Relaxed crystal structures

Bi7Ta3O18 (C2/m), relaxed in r2SCAN:
{"group": "C2/m", "cell": {"a": 32.29, "b": 7.612, "c": 6.66, "beta": 93.68}, "sites": [["Bi", "4i", 0.0514, 0, 0.1481], ["Bi", "4i", 0.1467, 0, 0.8189], ["Bi", "4i", 0.2482, 0, 0.5236], ["Bi", "4i", 0.3387, 0, 0.1873], ["Bi", "4i", 0.4441, 0, 0.9041], ["Bi", "8j", 0.1454, 0.2476, 0.3386], ["Ta", "4e", 0.25, 0.25, 0], ["Ta", "8j", 0.0563, 0.2498, 0.6154], ["O", "4h", 0, 0.2228, 0.5], ["O", "4i", 0.0686, 0, 0.5549], ["O", "4i", 0.1159, 0, 0.1639], ["O", "4i", 0.1689, 0, 0.5078], ["O", "4i", 0.2652, 0, 0.9594], ["O", "4i", 0.3169, 0, 0.5115], ["O", "4i", 0.3811, 0, 0.9289], ["O", "4i", 0.4516, 0, 0.3316], ["O", "8j", 0.0515, 0.1981, 0.8923], ["O", "8j", 0.0719, 0.2887, 0.3142], ["O", "8j", 0.1191, 0.2904, 0.642], ["O", "8j", 0.1902, 0.2038, 0.921], ["O", "8j", 0.2396, 0.2012, 0.2851]]}

GaTiTaO6 (Pna21), relaxed in r2SCAN:
{"group": "Pna2_1", "cell": {"a": 4.945, "b": 5.556, "c": 13.757}, "sites": [["Ga", "4a", 0.2556, 0.9106, 0], ["Ti", "4a", 0.2445, 0.9182, 0.3469], ["Ta", "4a", 0.2501, 0.9326, 0.6685], ["O", "4a", 0.4207, 0.1371, 0.0936], ["O", "4a", 0.4104, 0.1314, 0.4264], ["O", "4a", 0.4265, 0.1326, 0.7606], ["O", "4a", 0.0849, 0.1355, 0.9121], ["O", "4a", 0.0803, 0.1321, 0.2464], ["O", "4a", 0.0734, 0.1388, 0.5796]]}
